Relaxed structures: amorphous Fe74P19C7

A learned potential made each cell by melting and quenching, and DFT then relaxed it at 0 K.

A cell of the glass, with its volume free (C7Fe72P18), relaxed in r2SCAN:
97
Lattice="10.3833 0 0 0 10.3833 0 0 0 10.3833" pbc="T T T"
C 3.962 1.101 0.061
Fe 6.778 4.388 0.184
Fe 1.542 4.93 0.155
Fe 5.349 7.048 0.225
Fe 2.633 2.464 0.292
Fe 4.224 4.438 0.275
Fe 7.671 0.498 0.357
C 7.201 7.755 0.484
P 0.808 1.109 0.568
Fe 5.676 2.196 0.743
Fe 9.087 8.365 0.684
P 8.317 2.721 0.783
P 9.636 5.735 1.164
Fe 1.105 7.308 1.21
Fe 3.4 8.609 1.162
Fe 0.155 3.306 1.309
Fe 6.262 9.122 1.568
P 5.662 5.332 1.847
Fe 3.242 6.071 1.771
Fe 4.232 0.565 1.871
Fe 7.554 6.58 1.927
Fe 0.759 9.661 1.912
P 2.396 3.879 1.974
Fe 9.338 1.507 2.463
P 8.546 9.753 2.455
Fe 7.124 3.429 2.605
Fe 1.639 1.732 2.678
Fe 4.494 3.716 2.733
C 5.323 2.076 2.752
Fe 0.894 5.422 2.785
Fe 5.027 7.314 2.788
Fe 6.62 0.714 3.035
Fe 9.848 7.853 3.111
Fe 2.319 7.94 3.257
P 2.599 10.197 3.35
P 8.361 6.258 3.938
Fe 4.713 9.366 3.855
Fe 10.256 3.192 4.042
Fe 6.307 5.44 4.02
Fe 7.016 8.344 4.039
Fe 4.023 1.467 4.17
Fe 2.474 3.604 4.202
P 8.111 2.166 4.397
Fe 0.427 10.071 4.353
C 1.006 4.707 4.59
Fe 5.948 2.927 4.675
Fe 8.337 10.365 4.7
P 4.271 4.833 4.75
Fe 2.355 6.1 4.902
P 0.888 7.814 5.031
Fe 10.102 5.919 5.088
Fe 4.709 7.083 5.208
Fe 1.778 1.529 5.283
Fe 6.115 0.343 5.545
Fe 8.112 4.143 5.538
Fe 2.553 9.255 5.541
C 4.867 1.789 5.84
Fe 9.273 8.364 5.807
Fe 9.913 1.788 6.043
Fe 7.594 6.474 5.988
C 9.67 10.276 6.005
Fe 3.674 3.222 6.351
Fe 1.029 4.032 6.393
P 4.681 9.039 6.352
Fe 5.611 4.977 6.594
Fe 6.97 8.718 6.653
Fe 3.628 0.678 6.935
Fe 6.138 2.454 7.097
Fe 3.33 6.085 7.128
Fe 1.094 7.356 7.267
Fe 0.807 10.076 7.267
Fe 8.319 0.193 7.387
Fe 9.553 5.654 7.419
P 9.259 3.228 7.601
Fe 1.692 2.122 7.795
Fe 7.487 4.592 8.016
P 6.919 6.77 8.031
Fe 2.943 8.88 8.043
Fe 4.98 7.668 8.109
Fe 9.106 8.011 8.127
P 1.308 5.286 8.277
P 6.369 0.55 8.525
Fe 3.055 4.028 8.6
P 5.417 4.009 8.723
Fe 4.505 1.963 8.842
Fe 7.464 2.437 9.123
Fe 9.917 1.673 9.15
Fe 2.434 0.447 9.318
Fe 7.09 8.823 9.296
P 9.304 9.895 9.363
Fe 0.05 6.609 9.551
Fe 2.717 6.84 9.561
Fe 0.967 8.862 9.644
Fe 9.374 4.212 9.72
C 4.027 8.223 9.665
Fe 8.027 6.342 9.878
Fe 4.903 9.906 9.904

A cell of the glass, with its volume free (C7Fe76P20), relaxed in r2SCAN:
103
Lattice="10.5588 0 0 0 10.5588 0 0 0 10.5588" pbc="T T T"
P 1.291 7.516 0.007
Fe 4.443 10.382 0.344
Fe 9.768 3.975 0.534
Fe 0.482 1.2 0.625
Fe 1.478 5.452 0.643
P 8.778 1.768 0.724
Fe 6.216 8.615 0.798
Fe 10.534 9.14 0.823
P 8.364 5.727 1.04
C 5.688 3.595 1.065
Fe 6.212 5.427 1.085
Fe 3.316 8.112 1.076
Fe 3.825 4.237 1.312
P 6.401 0.015 1.92
Fe 8.559 9.895 1.878
Fe 2.105 10.044 1.916
Fe 1.292 3.525 2
Fe 2.995 1.753 2.082
Fe 7.608 3.64 2.101
Fe 5.473 2.044 2.265
Fe 1.096 7.648 2.304
C 1.098 1.357 2.426
Fe 5.099 7.074 2.413
Fe 9.91 2.41 2.576
Fe 10.126 5.454 2.594
Fe 4.548 9.589 2.7
Fe 2.549 5.73 2.836
Fe 7.864 1.309 3.212
Fe 7.538 6.18 3.168
Fe 0.025 10.471 3.187
C 4.148 0.785 3.287
Fe 9.518 8.091 3.434
Fe 6.834 8.745 3.415
Fe 5.17 4.697 3.486
P 2.858 3.643 3.663
C 4.153 6.32 3.865
Fe 3.246 8.007 4.126
P 6.328 2.88 4.205
Fe 8.772 3.75 4.244
Fe 1.4 1.893 4.251
Fe 2.768 10.488 4.35
Fe 5.827 0.27 4.448
Fe 0.713 4.274 4.441
P 1.076 8.939 4.442
C 5.083 8.898 4.504
Fe 4.108 2.148 4.572
Fe 1.041 6.671 4.55
P 9.729 1.515 4.652
Fe 8.517 10.049 4.86
P 7.897 7.551 5.028
Fe 5.539 7.005 5.06
Fe 3.194 5.345 5.211
Fe 9.413 5.911 5.152
Fe 6.995 4.866 5.311
Fe 7.696 2.022 5.694
C 7.07 0.267 5.996
Fe 2.335 3.306 6.122
Fe 10.319 8.097 6.129
Fe 6.563 9.011 6.213
Fe 4.2 9.337 6.225
P 3.132 1.141 6.346
Fe 5.165 3.48 6.271
Fe 2.667 7.314 6.592
Fe 0.992 5.527 6.741
Fe 1.836 9.713 6.726
Fe 5.436 1.004 6.788
Fe 9.814 1.733 6.898
Fe 9.159 4.195 6.988
Fe 7.577 6.674 7.031
P 10.192 10.075 7.379
Fe 3.803 5.097 7.517
P 6.238 5.068 7.497
P 0.783 3.295 7.726
Fe 7.814 0.444 7.789
Fe 7.19 2.912 7.834
P 9.615 6.472 7.761
Fe 5.1 7.213 7.78
C 6.838 8.112 7.943
Fe 3.375 2.749 8.259
Fe 8.645 8.653 8.288
P 3.473 8.752 8.314
Fe 1.156 1.044 8.438
Fe 0.721 7.995 8.419
Fe 3.743 0.371 8.496
Fe 5.822 9.557 8.697
P 5.822 1.365 8.985
Fe 9.419 2.569 9.129
Fe 0.228 5.015 9.075
Fe 8.082 4.914 9.25
Fe 2.985 6.805 9.257
Fe 5.273 4.8 9.515
Fe 9.658 0.029 9.594
Fe 7.034 7.106 9.628
P 2.998 4.597 9.717
Fe 1.989 9.577 9.848
Fe 1.425 3.09 10.01
Fe 9.721 6.816 10.226
Fe 7.29 0.284 10.298
P 2.608 1.148 10.336
Fe 7.027 2.947 10.343
Fe 4.518 2.361 10.494
P 4.939 6.91 10.525
P 8.449 8.706 10.533

A cell of the glass, with its volume free (C7Fe72P18), relaxed in r2SCAN:
97
Lattice="10.3603 0 0 0 10.3603 0 0 0 10.3603" pbc="T T T"
Fe 8.953 4.617 0.019
C 2.998 5.575 0.209
C 9.559 6.55 0.193
Fe 0.723 7.904 0.155
Fe 5.432 2.01 0.418
P 3.041 1.616 0.543
P 7.885 2.535 0.466
Fe 8.675 8.381 0.536
Fe 6.523 9.966 0.539
Fe 3.06 3.82 0.777
P 4.395 8.492 1.243
Fe 7.705 6.31 1.304
Fe 6.247 4.216 1.417
P 0.034 9.793 1.423
Fe 4.615 6.113 1.453
Fe 2.288 9.188 1.592
Fe 2.108 6.434 1.814
Fe 4.476 0.285 1.964
Fe 9.805 1.649 2.004
Fe 10.025 6.368 2.049
Fe 7.071 1.364 2.184
Fe 0.743 4.043 2.264
Fe 6.347 8.111 2.337
Fe 8.535 3.771 2.413
C 6.181 6.074 2.547
C 8.338 7.815 2.52
Fe 2.266 1.881 2.694
Fe 4.672 2.573 2.699
Fe 8.427 9.782 2.655
Fe 3.185 4.529 3.043
P 1.617 7.977 3.529
Fe 3.874 7.037 3.553
P 6.68 2.983 3.692
Fe 0.577 10.029 3.685
C 3.918 1.136 3.802
Fe 5.424 4.895 3.796
Fe 7.634 6.487 3.792
P 9.512 5.162 3.902
Fe 3.314 9.592 3.949
Fe 5.812 0.296 3.999
Fe 9.634 7.802 3.994
P 0.317 1.855 4.199
Fe 1.284 5.905 4.338
P 5.4 8.475 4.405
Fe 1.795 3.508 4.657
Fe 8.473 2.002 4.754
Fe 2.463 1.202 5.133
Fe 4.699 2.721 5.084
Fe 8.568 9.595 5.191
Fe 7.326 4.536 5.265
Fe 3.597 5.138 5.436
Fe 2.79 7.431 5.647
Fe 5.661 6.551 5.697
P 6.884 0.733 5.892
Fe 9.771 5.739 6.088
Fe 0.338 8.066 6.125
P 2.442 9.547 6.141
Fe 0.311 0.137 6.22
Fe 8.039 7.413 6.275
Fe 6.206 9.087 6.424
P 1.519 4.851 6.489
P 8.86 3.482 6.56
Fe 0.527 2.563 6.689
Fe 2.929 2.969 6.83
Fe 6.766 2.651 6.942
Fe 4.67 0.757 7.012
C 9.193 8.995 7.005
C 4.837 2.681 7.067
Fe 5.173 4.551 7.243
Fe 8.609 0.621 7.374
P 3.936 6.498 7.492
Fe 7.747 5.166 7.65
Fe 3.735 8.666 7.722
Fe 2.313 0.779 7.852
Fe 1.544 6.981 7.994
Fe 6.126 7.073 7.994
Fe 10.353 4.585 8.183
P 0.166 1.259 8.559
Fe 2.644 4.816 8.593
Fe 9.389 6.924 8.596
Fe 7.866 8.945 8.586
P 5.63 9.288 8.633
Fe 10.345 9.288 8.552
Fe 8.787 2.684 8.711
Fe 6.611 1.024 8.824
Fe 4.07 2.622 8.903
P 2.15 9.113 9.125
Fe 6.538 3.571 9.232
Fe 4.756 5.226 9.585
Fe 4.022 0.02 9.73
P 6.95 5.727 9.67
Fe 3.199 7.308 9.911
Fe 8.892 0.505 10.212
Fe 0.926 2.935 10.225
Fe 1.279 0.432 10.291
Fe 0.959 5.458 10.273
Fe 6.064 7.677 10.273

A cell of the glass, with its volume free (C7Fe76P20), relaxed in r2SCAN:
103
Lattice="10.5624 0 0 0 10.5624 0 0 0 10.5624" pbc="T T T"
Fe 4.761 2.27 0.058
P 10.455 7.387 0.336
Fe 3.472 5.242 0.43
Fe 7.302 3.462 0.56
Fe 1.567 9.104 0.574
Fe 9.147 9.289 0.65
Fe 0.735 2.411 0.651
P 3.369 7.502 0.689
Fe 6.528 0.219 0.766
P 1.351 4.657 0.926
Fe 8.461 6.634 0.931
Fe 8.695 1.338 0.975
Fe 6 6.053 1.009
P 4.262 0.373 1.345
Fe 9.661 4.009 1.353
P 0.135 0.261 1.561
P 4.95 4.052 1.591
Fe 5.126 8.531 1.553
Fe 2.849 3.064 1.735
Fe 1.532 6.769 1.844
Fe 2.215 0.575 2.27
P 7.899 5.005 2.312
C 7.3 0.802 2.488
Fe 5.626 2.02 2.463
P 8.724 8.237 2.699
Fe 3.969 6.051 2.76
Fe 2.917 8.671 2.791
Fe 10.428 2.147 2.97
Fe 7.879 2.676 3.012
Fe 0.966 4.387 3.099
Fe 9.996 6.381 3.078
Fe 0.479 9.069 3.11
Fe 6.859 9.455 3.05
Fe 8.994 0.053 3.176
Fe 6.801 6.852 3.183
Fe 4.574 10.389 3.525
Fe 6.031 4.458 3.556
P 4.995 8.095 3.71
P 2.842 2.141 3.847
C 6.153 2.695 4.239
Fe 1.75 6.781 4.237
Fe 3.032 4.395 4.408
Fe 8.904 4.58 4.417
Fe 6.707 0.874 4.487
C 1.936 8.698 4.464
C 10.452 3.389 4.557
Fe 2.214 0.057 4.706
P 10.515 0.182 4.883
Fe 8.369 7.431 4.876
Fe 9.171 2.026 5.085
Fe 4.934 6.329 5.084
Fe 4.549 2.312 5.299
P 7.034 5.693 5.35
Fe 3.572 8.539 5.442
Fe 1.166 2.221 5.457
Fe 0.651 4.805 5.542
P 10.362 6.802 5.495
Fe 6.115 8.947 5.495
P 4.587 0.09 5.736
Fe 8.372 10.237 5.75
Fe 7.081 3.344 5.827
P 4.406 4.438 6.171
Fe 2.742 6.183 6.288
Fe 1.26 8.474 6.325
C 7.76 8.483 6.269
Fe 2.321 3.679 6.948
Fe 9.468 8.278 7.026
Fe 6.353 0.551 7.103
Fe 3.026 1.065 7.069
P 4.745 7.379 7.098
Fe 0.096 10.556 7.124
Fe 8.622 5.83 7.158
Fe 8.522 1.686 7.3
Fe 10.069 3.667 7.329
Fe 6.029 5.571 7.409
C 6.799 2.394 7.554
Fe 0.71 6.063 7.694
Fe 4.465 9.534 7.701
Fe 5.054 3.066 7.772
Fe 6.893 8.143 7.962
Fe 2.74 7.828 8.159
Fe 1.143 1.911 8.365
Fe 7.622 3.939 8.404
Fe 3.496 5.258 8.437
C 9.856 1.147 8.468
P 2.19 10.061 8.595
Fe 0.449 8.571 8.907
P 3.199 2.756 8.995
Fe 8.52 10.181 9.014
Fe 8.925 7.529 9.178
P 6.151 10.088 9.15
Fe 1.233 4.117 9.298
Fe 6.849 1.759 9.414
P 7.169 6.077 9.41
Fe 4.894 7.08 9.48
Fe 9.429 2.663 9.597
Fe 9.492 5.15 9.563
Fe 5.496 4.41 9.736
Fe 0.182 0.255 9.874
Fe 1.69 6.462 9.916
Fe 4.125 9.466 10.115
Fe 2.564 0.948 10.43
Fe 6.913 8.333 10.533
